Relaxed surfaces of TaInHf2O8 (I-42m)

Miller indices refer to the conventional cell with roughly a = 5.1 Å, c = 10.4 Å. A slab's termination, or an adsorbate's site, needn't be the most stable one. Unless it was free, the lattice is the bulk crystal's, which may come from another functional.

A (001) slab (4 Hf, 2 In, 16 O and 2 Ta atoms), relaxed in r2SCAN with the first 8 atoms held:
24
Lattice="5.0606 0 0 0 5.0606 0 0 0 24.9139" pbc="T T F"
Ta 0 0 11.122
In 2.53 2.53 11.122
O 1.139 1.139 12.122
O 3.922 3.922 12.122
O 3.677 1.384 12.792
O 1.384 3.677 12.792
Hf 2.53 0 13.768
Hf 0 2.53 13.768
O 3.823 1.238 7.534
O 1.238 3.823 7.534
Hf 2.53 0 8.453
Hf 0 2.53 8.453
O 1.335 1.335 9.356
O 3.725 3.725 9.356
O 3.898 1.163 10.172
O 1.163 3.898 10.172
O 1.392 1.392 14.691
O 3.668 3.668 14.691
O 3.829 1.232 15.522
O 1.232 3.829 15.522
Ta 2.53 2.53 16.255
In 0 0 16.642
O 1.442 1.442 17.325
O 3.618 3.618 17.325

A (102) slab (12 Hf, 6 In, 48 O and 6 Ta atoms), relaxed in r2SCAN with the first 24 atoms held:
72
Lattice="5.0606 0 0 0 14.6451 0 0 0 24.7951" pbc="T T F"
O 1.147 1.825 11.158
O 3.669 5.509 11.168
O 1.384 8.984 11.329
O 3.922 12.657 11.351
Hf 0 0.164 11.483
In 0 3.825 11.483
Hf 0 7.486 11.483
Ta 0 11.148 11.483
O 3.922 9.638 11.615
O 1.384 13.311 11.638
O 3.669 2.141 11.798
O 1.147 5.825 11.809
O 3.677 7.399 12.986
O 1.139 11.083 12.997
O 1.392 3.586 13.18
O 3.914 14.558 13.157
Ta 2.53 2.076 13.312
Hf 2.53 5.738 13.312
In 2.53 9.399 13.312
Hf 2.53 13.06 13.312
O 1.392 0.567 13.444
O 3.914 4.24 13.466
O 1.139 7.715 13.627
O 3.677 11.399 13.638
O 4.786 0.924 6.781
O 0.324 12.174 6.786
O 0.319 4.65 6.872
O 4.623 8.486 6.939
Hf 0.19 2.834 7.538
In 4.89 6.543 7.511
Hf 0.123 10.248 7.545
Ta 4.835 13.837 7.535
O 3.109 13.354 7.842
O 1.958 2.16 7.935
O 1.893 9.697 7.973
O 3.043 5.763 8.061
O 0.596 14.031 9.201
O 4.383 3.031 9.294
O 4.276 10.596 9.296
O 0.802 6.911 9.44
Hf 2.633 2.146 9.769
Ta 2.387 5.848 9.755
Hf 2.628 9.462 9.788
In 2.452 13.101 9.784
O 1.715 4.062 9.97
O 3.443 7.653 10.019
O 3.44 0.312 10.143
O 1.516 11.247 10.222
O 4.046 1.977 14.573
O 0.909 12.912 14.652
O 0.913 5.571 14.776
O 4.246 9.162 14.825
In 4.983 0.123 15.011
Hf 0.097 3.762 15.007
Ta 4.917 7.376 15.04
Hf 0.103 11.078 15.026
O 3.332 6.313 15.355
O 1.746 2.628 15.499
O 1.853 10.193 15.502
O 3.126 13.838 15.594
O 0.512 7.461 16.734
O 4.423 3.527 16.823
O 4.488 11.064 16.86
O 0.579 14.515 16.953
Hf 2.654 2.976 17.25
In 2.359 6.681 17.284
Hf 2.721 10.39 17.257
Ta 2.304 14.032 17.261
O 2.093 4.738 17.856
O 2.85 8.574 17.923
O 2.855 1.05 18.009
O 2.256 12.3 18.014

A (114) slab (10 Hf, 5 In, 40 O and 5 Ta atoms), relaxed in r2SCAN with the first 24 atoms held:
60
Lattice="7.1568 0 0 3.5784 8.9011 0 0 0 26.2622" pbc="T T F"
Hf 1.789 0.404 11.495
Hf 5.368 0.404 11.495
O 1.968 2.822 11.755
O 5.189 2.822 11.755
O 5.2 7.287 11.774
O 9.113 7.287 11.774
O 7.157 1.119 12.18
O 7.157 5.593 12.192
O 3.578 0.85 12.379
O 3.578 5.305 12.405
Ta 3.578 3.416 12.559
In 7.157 3.416 12.559
Hf 5.368 6.428 13.623
Hf 8.946 6.428 13.623
O 5.535 4.409 13.902
O 8.779 4.409 13.902
O 5.189 8.846 13.883
O 9.125 8.846 13.883
O 3.578 2.716 14.32
O 7.157 7.143 14.308
O 7.157 2.428 14.533
O 3.578 6.874 14.507
In 3.578 0.539 14.687
Ta 7.157 0.539 14.687
O 1.571 0.129 7.462
O 5.586 0.129 7.462
In 3.578 0.567 8.209
O 7.157 2.605 8.216
Ta 7.157 0.653 8.327
O 3.578 2.672 8.287
Hf 1.826 3.329 9.482
Hf 5.33 3.329 9.482
O 5.597 5.636 9.486
O 8.717 5.636 9.486
O 1.764 1.339 9.733
O 5.393 1.339 9.733
O 3.578 8.362 9.92
O 7.157 8.131 10.032
O 3.578 4.159 10.228
O 7.157 3.808 10.4
Ta 7.157 6.211 10.384
In 3.578 6.332 10.453
Hf 1.75 3.636 15.777
Hf 5.407 3.636 15.777
O 5.541 5.928 15.857
O 8.773 5.928 15.857
O 1.871 1.665 16.3
O 5.285 1.665 16.3
O 3.578 8.621 16.397
O 7.157 8.509 16.481
O 3.578 4.28 16.576
O 7.157 4.145 16.71
Ta 7.157 6.644 16.666
In 3.578 6.475 16.786
Hf 1.811 0.371 17.932
Hf 5.346 0.371 17.932
O 5.543 7.222 17.954
O 8.77 7.222 17.954
O 7.157 0.732 18.75
O 3.578 0.832 18.764

A (105) slab (12 Hf, 6 In, 48 O and 6 Ta atoms), relaxed in r2SCAN with the first 27 atoms held:
72
Lattice="5.0606 0 0 -2.5303 13.714 0 0 0 26.3633" pbc="T T F"
O 1.139 9.418 11.051
O 1.384 6.832 11.406
In 2.53 11.088 11.437
O 3.914 1.629 11.467
O 1.139 12.757 11.822
Hf 2.53 3.064 11.925
O -1.139 7.317 11.93
O 3.677 4.717 12.291
Ta 0 8.753 12.413
O -1.384 12.79 12.535
Hf 0 0.729 12.901
O -1.139 10.19 12.896
O 1.139 4.75 13.004
O 1.384 2.164 13.359
In 2.53 6.419 13.39
O 1.384 10.674 13.42
O 1.139 8.089 13.775
O 3.922 2.649 13.883
Hf 0 12.109 13.878
O 3.677 0.048 14.244
Ta 0 4.085 14.366
O -1.384 8.122 14.488
O 3.922 5.521 14.849
Hf 2.53 9.775 14.854
O 1.139 0.081 14.957
In 2.53 1.75 15.342
O -1.147 11.209 15.312
O 3.56 5.283 7.142
O -0.964 11.173 7.562
In -0.286 6.867 7.823
O 1.576 3.2 7.894
O -1.451 8.464 8.19
O 1.048 8.491 8.542
Hf -2.048 12.506 8.457
O 1.71 0.371 8.618
Ta 2.611 4.563 8.566
O 1.186 5.885 8.897
Hf -0.129 10.062 8.983
O 4.23 0.428 9.15
In 0.405 2.169 9.292
O 1.519 11.423 9.28
O 3.95 3.641 9.654
O 3.648 6.2 9.672
Hf 2.448 7.925 9.864
O -0.961 12.059 10.092
Ta 2.778 0.006 10.319
O 1.383 3.914 10.524
O -1.412 9.486 10.469
Hf 0.014 5.432 10.918
O 1.493 1.295 10.97
O 1.252 5.83 15.382
O 1.039 3.308 15.806
Hf -0.177 7.216 15.898
O 1.531 11.427 15.936
O 1.378 8.756 16.242
Ta -2.223 12.808 16.435
O 4.058 0.711 16.685
O 3.555 3.443 16.686
Hf 2.173 4.95 16.961
O -1.098 9.055 17.141
O 3.514 6.524 17.294
O 1.443 1.13 17.431
In 0.371 10.651 17.576
Hf 0.019 2.581 17.739
O -0.862 12.324 17.692
O 1.067 6.749 17.774
Ta 2.313 8.161 17.799
O 1.69 12.407 18.246
Hf 3.038 0.258 18.343
O 1.133 4.051 18.363
O 1.546 9.429 18.893
O 4.04 1.703 19.189
